Relaxed structures from a DFT study of one added water molecule (whole or as two hydroxyls) in amorphous InGaZnO4 (cooled at 3 K/ps)

They can include metastable forms and reference structures, such as a clean host or a free molecule. Learned potentials proposed many of the starting structures, and made any amorphous part.

A periodic cell (Ga24H2In24O97Zn24), relaxed in r2SCAN:
171
Lattice="12.8569 0 0 0 12.8569 0 0 0 12.8569" pbc="T T T"
Ga 9.744 7.121 0.065
O 10.049 8.922 0.17
O 3.839 12.682 0.246
In 7.768 2.807 0.274
Ga 2.464 1.226 0.359
Zn 2.361 11.18 0.524
O 1.114 12.74 0.517
Zn 10.135 12.816 0.572
O 6.661 9.256 0.699
O 6.349 4.428 0.868
O 8.077 6.768 0.925
Zn 0.03 6.875 0.875
O 3.934 7.103 0.905
Zn 4.327 8.996 1.031
Ga 4.583 4.05 1.101
O 0.169 8.785 1.086
Zn 0.203 3.734 1.213
O 11.061 6.432 1.281
Zn 7.444 11.048 1.26
O 3.952 2.251 1.382
O 1.093 5.407 1.543
In 11.076 10.075 1.521
O 9.081 3.739 1.646
O 1.328 2.208 1.685
In 5.154 0.505 1.807
O 6.912 1.623 1.812
O 9.241 11.554 1.798
O 11.147 0.87 2.027
O 2.804 10.163 2.123
Ga 6.847 8.096 2.17
In 0.242 0.316 2.384
Zn 10.389 2.582 2.395
O 6.002 11.598 2.398
In 7.879 5.203 2.457
O 3.868 4.632 2.681
O 12.727 11.069 2.722
O 5.086 8.742 2.834
Ga 11.108 5.622 2.899
In 1.165 9.156 2.881
O 11.777 3.881 2.981
In 2.732 2.831 3.137
O 6.386 6.516 3.119
In 4.236 6.744 3.069
O 8.09 8.955 3.19
Ga 1.318 5.833 3.276
In 4.402 10.738 3.413
Zn 9.573 12.679 3.37
O 3.66 12.829 3.402
Ga 7.396 2.229 3.453
O 2.262 7.382 3.477
O 10.851 9.293 3.471
O 9.508 6.017 3.738
O 9.133 1.737 3.833
O 12.505 6.458 3.837
O 7.11 3.941 3.993
Zn 9.617 8.003 4.106
O 0.913 1.28 4.253
O 1.625 4.282 4.263
O 6.268 1.249 4.545
Ga 7.643 10.033 4.566
In 11.814 10.636 4.676
O 8.406 11.717 4.754
O 10.993 12.576 4.794
Zn 12.656 3.78 4.895
Zn 6.164 5.321 4.978
O 0.535 9.073 5.006
O 5.894 10.588 5.04
In 2.63 0.268 5.146
O 3.595 2.487 5.116
O 4.287 5.939 5.164
O 3.268 10.58 5.328
O 0.771 11.846 5.346
Ga 12.455 0.615 5.524
Zn 9.679 2.417 5.504
Zn 3.062 4.428 5.591
Ga 5.338 2.268 5.771
O 11.716 2.357 5.804
Zn 9.596 5.753 5.752
In 6.627 12.383 5.782
In 12.644 7.125 5.853
O 10.594 7.426 5.897
O 8.335 8.955 5.916
Ga 1.573 10.312 5.964
O 5.449 8.194 6.124
O 7.589 6.144 6.18
O 12.812 5.084 6.372
Ga 4.575 9.785 6.435
Zn 9.675 12.096 6.404
O 9.488 4.016 6.533
O 5.741 3.871 6.571
Ga 4.164 6.848 6.821
Ga 7.094 7.822 6.802
O 11.044 10.655 6.781
O 3.113 8.412 7.045
Zn 10.014 8.999 6.999
O 5.766 0.966 7.053
O 9.53 1.154 7.098
O 2.754 0.24 7.188
O 12.337 0.283 7.431
O 2.958 5.114 7.409
O 7.92 11.806 7.436
In 7.672 4.479 7.535
O 0.907 10.229 7.675
O 5.094 10.994 7.693
In 11.209 2.262 7.896
O 0.548 7.341 7.885
Zn 4.458 3.903 8.098
O 5.408 6.41 8.118
Zn 1.304 0.941 8.223
In 0.945 4.896 8.195
Ga 12.281 11.367 8.179
In 7.82 0.905 8.343
Ga 1.751 8.647 8.27
O 7.407 8.504 8.496
In 4.41 0.22 8.558
O 0.353 2.667 8.595
O 7.418 2.863 8.742
O 10.251 8.299 8.758
In 6.83 10.617 8.87
O 3.787 2.25 8.965
O 8.638 5.678 8.969
Zn 11.869 7.377 9.24
Ga 8.71 7.447 9.329
O 0.993 12.355 9.549
O 12.274 5.525 9.588
O 6.318 12.722 9.567
O 10.413 2.938 9.744
O 2.5 9.364 9.735
O 11.458 11.134 9.786
Ga 5.186 6.282 9.92
O 5.098 4.423 9.961
O 8.765 0.418 10.234
O 1.718 4.437 10.207
Ga 2.209 11.127 10.156
Zn 9.578 4.639 10.327
O 3.778 12.041 10.325
Zn 6.68 3.362 10.412
O 8.516 10.52 10.416
H 8.749 11.476 10.441
O 5.714 9.909 10.544
In 0.304 2.655 10.744
In 3.45 3.304 10.746
O 3.659 6.981 10.697
Zn 4.071 8.864 10.756
Ga 10.063 1.553 10.925
O 12.105 8.38 10.858
In 10.452 9.635 10.97
Ga 0.395 5.468 11.135
O 6.381 6.942 11.125
O 8.906 7.899 11.099
Ga 7.111 0.379 11.196
O 11.844 1.129 11.179
In 12.62 12.093 11.401
O 8.045 4.205 11.513
O 2.115 1.944 11.574
In 7.165 8.877 11.621
O 6.355 1.952 11.714
O 10.39 5.776 11.732
O 1.293 10.663 11.738
Ga 4.841 11.5 11.785
Zn 0.685 8.846 11.957
O 1.27 6.809 12.062
O 12.578 4.074 12.198
H 10.879 5.143 12.282
Zn 7.091 5.697 12.364
Ga 3.095 6.324 12.364
O 3.864 10.021 12.374
O 6.555 11.961 12.396
O 3.597 4.537 12.47
O 9.316 1.472 12.59
O 11.117 11.329 12.594

A periodic cell (Ga24H2In24O97Zn24), relaxed in HSE06:
171
Lattice="12.8569 0 0 0 12.8569 0 0 0 12.8569" pbc="T T T"
Ga 9.761 7.112 0.061
O 10.101 8.904 0.155
In 7.762 2.779 0.275
O 3.867 12.7 0.274
Ga 2.482 1.241 0.399
Zn 2.364 11.205 0.543
O 1.154 12.765 0.581
Zn 10.157 12.824 0.578
O 6.677 9.241 0.703
O 6.351 4.411 0.85
O 8.104 6.74 0.891
Zn 0.04 6.874 0.867
O 3.911 7.118 0.914
Zn 4.278 9.007 1.047
Ga 4.59 4.054 1.101
O 0.183 8.78 1.093
Zn 0.208 3.743 1.212
O 11.077 6.392 1.256
Zn 7.437 11.059 1.251
O 3.956 2.258 1.415
In 11.083 10.086 1.503
O 1.085 5.41 1.564
O 1.339 2.235 1.713
O 9.029 3.696 1.682
O 6.9 1.62 1.824
O 9.246 11.56 1.788
In 5.15 0.511 1.859
O 11.158 0.88 2.036
O 2.804 10.173 2.14
Ga 6.808 8.128 2.196
In 0.239 0.325 2.397
Zn 10.382 2.586 2.427
In 7.861 5.216 2.428
O 5.984 11.587 2.389
O 3.874 4.652 2.672
O 12.726 11.072 2.713
O 5.061 8.754 2.846
Ga 11.107 5.627 2.893
In 1.168 9.164 2.877
O 11.761 3.89 3.002
In 2.736 2.884 3.134
O 6.363 6.527 3.074
In 4.219 6.752 3.065
O 8.061 8.961 3.214
Ga 1.298 5.846 3.29
Ga 7.414 2.262 3.444
O 10.839 9.322 3.446
In 4.402 10.74 3.436
Zn 9.568 12.681 3.369
O 2.251 7.387 3.465
O 3.691 12.813 3.451
O 9.495 6.038 3.693
O 9.131 1.739 3.856
O 12.489 6.458 3.853
O 7.083 3.969 3.958
Zn 9.62 8.019 4.071
O 0.897 1.268 4.261
O 1.621 4.3 4.271
O 6.295 1.278 4.551
Ga 7.633 10.041 4.589
In 11.818 10.636 4.653
O 8.4 11.721 4.755
O 10.996 12.564 4.796
Zn 12.647 3.784 4.914
Zn 6.147 5.32 4.979
O 0.526 9.078 4.989
In 2.618 0.291 5.146
O 3.595 2.496 5.091
O 5.893 10.614 5.061
O 4.275 5.961 5.17
O 3.268 10.558 5.335
O 0.775 11.845 5.335
Ga 12.45 0.604 5.524
Zn 9.695 2.402 5.538
Zn 3.063 4.438 5.596
Zn 9.538 5.771 5.699
Ga 5.331 2.268 5.765
O 11.73 2.347 5.848
In 6.636 12.409 5.766
In 12.618 7.12 5.865
O 10.579 7.426 5.863
O 8.322 8.968 5.931
Ga 1.569 10.31 5.944
O 5.441 8.215 6.143
O 7.554 6.156 6.185
O 12.823 5.091 6.385
Zn 9.661 12.081 6.397
O 9.422 4.039 6.467
Ga 4.567 9.8 6.459
O 5.727 3.867 6.567
Ga 4.164 6.869 6.823
Ga 7.085 7.836 6.803
O 11.036 10.635 6.754
O 5.748 0.955 7.034
Zn 10.007 8.973 6.995
O 9.551 1.137 7.123
O 3.111 8.417 7.07
O 2.775 0.264 7.175
O 12.35 0.251 7.431
O 2.936 5.075 7.419
O 7.901 11.82 7.427
In 7.667 4.477 7.521
O 0.913 10.251 7.657
O 5.083 10.979 7.734
In 11.248 2.175 7.935
O 0.522 7.391 7.86
Zn 4.455 3.898 8.11
O 5.367 6.401 8.13
Ga 12.255 11.328 8.135
Zn 1.32 0.906 8.236
In 0.945 4.853 8.195
In 7.829 0.902 8.345
Ga 1.738 8.671 8.268
O 7.402 8.5 8.495
In 4.425 0.214 8.559
O 0.362 2.633 8.627
O 7.404 2.854 8.708
O 10.242 8.255 8.743
In 6.834 10.615 8.88
O 3.818 2.232 8.995
O 8.607 5.672 8.97
Zn 11.883 7.379 9.248
Ga 8.694 7.44 9.33
O 12.33 5.535 9.582
O 1.022 12.368 9.589
O 6.334 12.722 9.555
O 10.406 2.918 9.72
O 2.468 9.376 9.749
O 11.454 11.122 9.749
Ga 5.177 6.267 9.928
O 5.103 4.412 9.975
O 8.775 0.427 10.227
O 1.737 4.4 10.203
Ga 2.225 11.14 10.197
Zn 9.569 4.624 10.308
O 3.805 12.034 10.335
Zn 6.691 3.335 10.398
O 8.543 10.548 10.374
H 8.794 11.495 10.366
O 5.737 9.88 10.543
O 3.679 6.996 10.72
Zn 4.065 8.889 10.738
In 0.343 2.62 10.77
In 3.466 3.295 10.756
O 12.111 8.428 10.834
Ga 10.067 1.562 10.928
In 10.431 9.628 10.958
Ga 0.435 5.437 11.127
O 6.396 6.903 11.114
O 8.893 7.928 11.091
Ga 7.127 0.359 11.183
O 11.85 1.12 11.163
In 12.589 12.068 11.342
O 8.063 4.161 11.509
O 2.145 1.954 11.613
In 7.13 8.826 11.632
O 6.38 1.929 11.705
O 10.391 5.787 11.697
O 1.283 10.691 11.763
Ga 4.839 11.525 11.821
Zn 0.669 8.863 11.965
O 1.272 6.791 12.058
O 12.595 4.057 12.184
H 10.9 5.164 12.235
Zn 7.128 5.663 12.347
Ga 3.1 6.327 12.369
O 3.868 10.038 12.375
O 6.57 11.945 12.376
O 3.606 4.542 12.472
O 9.327 1.471 12.586
O 11.125 11.332 12.581

A periodic cell (Ga24H2In24O97Zn24), relaxed in r2SCAN:
171
Lattice="12.8569 0 0 0 12.8569 0 0 0 12.8569" pbc="T T T"
Ga 9.607 7.381 0.144
O 3.874 12.66 0.073
Ga 2.554 1.173 0.233
In 8.036 2.957 0.268
O 9.761 9.174 0.271
Zn 2.416 11.136 0.345
O 1.159 12.672 0.343
Zn 10.23 12.847 0.59
O 6.64 9.286 0.694
O 6.431 4.472 0.754
O 10.93 6.303 0.841
Zn 12.797 6.835 0.887
O 3.808 7.143 0.87
Ga 4.641 4.059 0.975
O 7.993 6.861 1.012
Zn 4.35 9.002 0.979
In 5.575 0.577 1.106
O 0.078 8.758 1.084
O 4.172 2.215 1.186
Zn 0.386 3.579 1.157
O 1.165 5.364 1.288
Zn 7.537 10.941 1.355
In 11.124 10.164 1.502
O 1.546 2.058 1.672
O 9.335 3.98 1.727
O 7.184 1.736 1.761
O 9.277 11.627 1.803
O 2.821 10.22 2.035
O 11.277 0.774 2.063
Ga 6.786 8.135 2.204
In 0.4 0.245 2.317
Zn 10.449 2.458 2.341
O 6.043 11.787 2.254
In 7.738 5.218 2.421
Ga 10.845 5.311 2.44
O 3.982 4.562 2.593
O 12.831 11.05 2.72
O 11.87 3.762 2.775
O 5.04 8.801 2.808
In 1.227 9.149 2.787
In 4.168 6.725 3.004
In 3.077 2.539 3.105
Ga 1.277 5.675 3.061
O 6.307 6.55 3.151
O 8.06 8.985 3.23
In 4.436 10.953 3.223
O 12.351 6.313 3.349
O 3.501 0.09 3.413
O 2.155 7.266 3.365
O 10.85 9.415 3.429
Zn 9.594 12.668 3.421
Ga 7.436 2.208 3.495
O 9.479 6.078 3.504
O 9.207 1.776 3.837
Zn 9.71 8 3.776
O 7.102 3.946 3.97
O 1.698 4.096 3.966
O 0.893 1.056 4.297
O 6.355 1.238 4.601
Zn 12.772 3.709 4.688
Ga 7.694 10.016 4.668
In 11.91 10.63 4.713
O 8.451 11.704 4.817
O 11.01 12.552 4.817
O 0.498 8.932 4.851
O 5.922 10.717 4.875
Zn 6.088 5.319 4.98
O 3.719 2.611 5.12
O 4.229 5.98 5.102
In 2.514 12.749 5.189
In 12.516 7.054 5.319
O 3.262 10.499 5.315
Zn 2.976 4.456 5.436
Ga 12.405 0.663 5.509
Zn 9.769 2.526 5.502
Zn 9.325 5.954 5.489
O 0.816 11.51 5.576
O 10.529 7.5 5.701
Ga 5.402 2.295 5.783
O 11.788 2.453 5.768
In 6.715 12.407 5.903
O 0.406 5.269 5.973
Ga 1.648 9.836 6.057
O 7.461 6.222 6.197
O 5.25 8.299 6.238
O 8.102 9.039 6.168
Ga 4.783 10.035 6.249
O 9.49 4.242 6.34
Zn 9.758 12.13 6.444
O 5.849 3.915 6.57
Ga 3.965 6.886 6.742
O 2.526 8.1 6.794
O 11.023 10.609 6.76
Ga 6.861 7.802 7.003
Zn 9.94 8.97 6.961
O 5.916 1.088 7.121
O 9.62 1.289 7.087
O 2.899 0.229 7.169
H 10.76 4.66 7.284
O 3.005 5.064 7.327
O 12.363 0.257 7.366
In 7.735 4.507 7.509
O 5.386 11.162 7.538
O 8.085 11.904 7.526
O 0.699 9.831 7.7
In 11.371 2.212 7.942
O 11.534 4.54 7.924
Zn 4.528 3.951 8.034
In 0.992 4.923 8.001
Zn 1.392 0.86 8.138
O 5.256 6.554 8.086
Ga 12.335 11.266 8.11
In 7.951 0.999 8.394
Ga 1.637 8.352 8.412
O 0.54 2.572 8.532
In 4.515 0.324 8.551
O 0.532 6.948 8.626
O 10.181 8.302 8.741
O 7.322 8.421 8.687
O 7.551 2.951 8.82
H 11.363 4.968 8.83
O 3.841 2.341 8.935
In 7.013 10.658 8.936
O 8.684 5.654 8.965
O 1.027 12.178 9.334
Ga 8.727 7.414 9.407
O 2.814 9.362 9.366
Zn 11.722 7.464 9.512
O 6.393 12.779 9.586
O 11.473 11.179 9.727
O 10.564 2.892 9.798
O 5.167 4.479 9.941
Ga 5.106 6.34 9.901
Ga 2.298 11.014 9.93
O 1.461 4.529 10.099
O 11.457 5.625 10.241
O 3.775 12.058 10.198
O 8.872 0.5 10.288
Zn 9.725 4.637 10.335
Zn 6.766 3.451 10.476
O 5.679 9.988 10.505
In 3.367 3.464 10.625
O 8.364 10.322 10.581
In 0.349 2.607 10.671
O 3.53 6.964 10.669
Zn 4.092 8.815 10.733
Ga 10.215 1.538 10.973
In 10.33 9.964 11.025
O 11.976 1.028 11.091
O 11.768 8.485 11.127
Ga 7.246 0.381 11.168
Ga 0.154 5.406 11.21
O 6.206 7.053 11.174
O 8.846 7.457 11.274
In 12.751 12.02 11.302
O 2.19 1.987 11.491
O 8.238 4.361 11.537
O 1.362 10.506 11.518
In 7.189 8.91 11.593
Ga 4.883 11.443 11.594
O 6.596 1.993 11.793
O 1.109 6.824 11.966
Zn 0.551 8.818 11.965
O 12.611 3.889 12.209
Zn 7.162 5.846 12.283
O 3.88 10.008 12.306
O 3.584 4.584 12.389
Ga 2.929 6.335 12.36
O 6.506 12.093 12.401
O 11.207 11.377 12.569
O 9.607 1.638 12.693

A periodic cell (Ga24H2In24O97Zn24), relaxed in HSE06:
171
Lattice="12.8569 0 0 0 12.8569 0 0 0 12.8569" pbc="T T T"
Ga 9.589 7.379 0.116
O 3.887 12.683 0.062
Ga 2.556 1.18 0.253
In 8.014 2.949 0.264
O 9.77 9.164 0.28
Zn 2.431 11.156 0.349
O 1.179 12.68 0.377
Zn 10.256 12.848 0.606
O 6.645 9.28 0.669
O 6.405 4.47 0.752
O 10.911 6.287 0.781
Zn 12.771 6.836 0.937
O 3.823 7.151 0.888
Ga 4.62 4.06 0.979
O 7.983 6.855 0.983
Zn 4.341 9.014 0.978
In 5.573 0.575 1.103
O 0.072 8.761 1.096
O 4.166 2.215 1.219
Zn 0.384 3.58 1.164
O 1.182 5.359 1.264
Zn 7.535 10.947 1.336
In 11.114 10.155 1.517
O 1.55 2.063 1.695
O 9.308 3.982 1.706
O 7.156 1.745 1.76
O 9.287 11.621 1.806
O 2.833 10.216 2.032
O 11.296 0.795 2.057
Ga 6.781 8.145 2.181
O 6.037 11.782 2.236
In 0.398 0.241 2.322
Zn 10.436 2.464 2.346
In 7.715 5.222 2.397
Ga 10.8 5.305 2.376
O 3.945 4.587 2.585
O 12.825 11.047 2.709
O 11.845 3.787 2.756
O 5.049 8.817 2.806
In 1.238 9.165 2.769
Ga 1.3 5.676 3.031
In 4.175 6.744 3.006
In 3.063 2.576 3.104
O 6.304 6.567 3.124
O 12.358 6.342 3.228
O 8.047 9.012 3.197
In 4.449 10.951 3.23
O 2.159 7.271 3.34
O 10.852 9.412 3.444
Zn 9.584 12.674 3.422
O 3.53 0.028 3.466
Ga 7.419 2.212 3.491
O 9.468 6.081 3.462
O 9.192 1.777 3.813
Zn 9.667 8.013 3.778
O 7.057 3.952 3.92
O 1.671 4.121 3.982
O 0.9 0.999 4.299
O 6.384 1.247 4.636
Ga 7.697 10.068 4.617
Zn 12.718 3.774 4.686
In 11.926 10.644 4.697
O 0.508 8.93 4.812
O 8.435 11.742 4.823
O 11.013 12.548 4.805
O 5.926 10.716 4.881
Zn 6.091 5.314 4.981
O 3.747 2.626 5.076
O 4.239 6.002 5.103
In 12.463 7.094 5.176
In 2.509 12.703 5.203
O 3.272 10.457 5.345
Zn 3.001 4.45 5.407
Ga 12.396 0.672 5.503
Zn 9.76 2.472 5.505
Zn 9.34 5.882 5.45
O 10.498 7.47 5.648
O 0.836 11.46 5.568
O 11.793 2.45 5.745
Ga 5.401 2.296 5.794
O 0.246 5.341 5.942
In 6.703 12.406 5.931
O 8.151 9.069 6.087
Ga 1.649 9.798 6.054
O 7.464 6.23 6.18
O 9.397 4.176 6.271
O 5.267 8.292 6.337
Ga 4.798 10.027 6.261
Zn 9.77 12.133 6.453
O 5.845 3.914 6.573
Ga 3.96 6.885 6.746
O 11.029 10.6 6.738
O 2.522 8.085 6.807
Ga 6.962 7.857 6.904
Zn 9.979 8.95 6.92
O 5.915 1.093 7.13
O 9.658 1.282 7.123
O 2.914 0.238 7.166
O 12.364 0.224 7.336
H 11.255 4.882 7.312
O 2.907 5.027 7.271
In 7.733 4.487 7.478
O 5.416 11.165 7.524
O 8.087 11.918 7.532
O 0.68 9.801 7.688
In 11.389 2.292 7.925
In 0.95 4.978 7.972
Zn 1.368 0.792 8.124
Zn 4.518 4.071 8.051
O 11.709 4.475 8.058
O 5.107 6.374 8.122
Ga 12.328 11.25 8.098
In 7.976 1.001 8.404
Ga 1.645 8.363 8.419
In 4.512 0.38 8.564
O 0.528 2.448 8.615
O 7.323 8.411 8.624
O 0.563 6.963 8.718
O 10.176 8.216 8.669
O 7.597 2.956 8.835
O 3.885 2.388 8.938
In 7.005 10.671 8.933
O 8.63 5.646 8.95
O 1.01 12.129 9.338
H 11.569 5.174 9.413
Ga 8.707 7.406 9.384
O 2.813 9.373 9.371
Zn 11.743 7.548 9.501
O 6.394 12.791 9.58
O 11.456 11.157 9.718
O 10.573 2.86 9.831
Ga 5.068 6.319 9.944
O 5.146 4.47 10.031
Ga 2.307 11.017 9.951
O 1.453 4.512 10.076
Zn 9.588 4.503 10.204
O 3.782 12.067 10.184
O 8.872 0.486 10.293
O 11.471 5.643 10.298
Zn 6.725 3.413 10.471
O 5.685 9.992 10.494
In 3.338 3.463 10.623
O 8.362 10.295 10.553
In 0.345 2.555 10.693
O 3.532 6.982 10.734
Zn 4.088 8.83 10.736
Ga 10.216 1.507 10.995
O 6.227 7.057 11.139
O 11.753 8.52 11.124
In 10.311 9.984 11.06
Ga 7.246 0.377 11.165
O 11.968 1.003 11.188
Ga 0.243 5.381 11.24
O 8.852 7.493 11.243
In 12.73 11.989 11.28
O 2.194 1.991 11.512
O 8.198 4.341 11.536
O 1.359 10.514 11.533
In 7.18 8.907 11.574
Ga 4.89 11.454 11.581
O 6.588 1.971 11.801
O 1.105 6.831 11.99
Zn 0.53 8.825 11.988
O 12.639 3.875 12.198
Zn 7.139 5.832 12.273
O 3.89 10.03 12.3
O 3.55 4.578 12.404
Ga 2.921 6.334 12.406
O 6.507 12.088 12.39
O 11.21 11.36 12.576
O 9.565 1.613 12.696
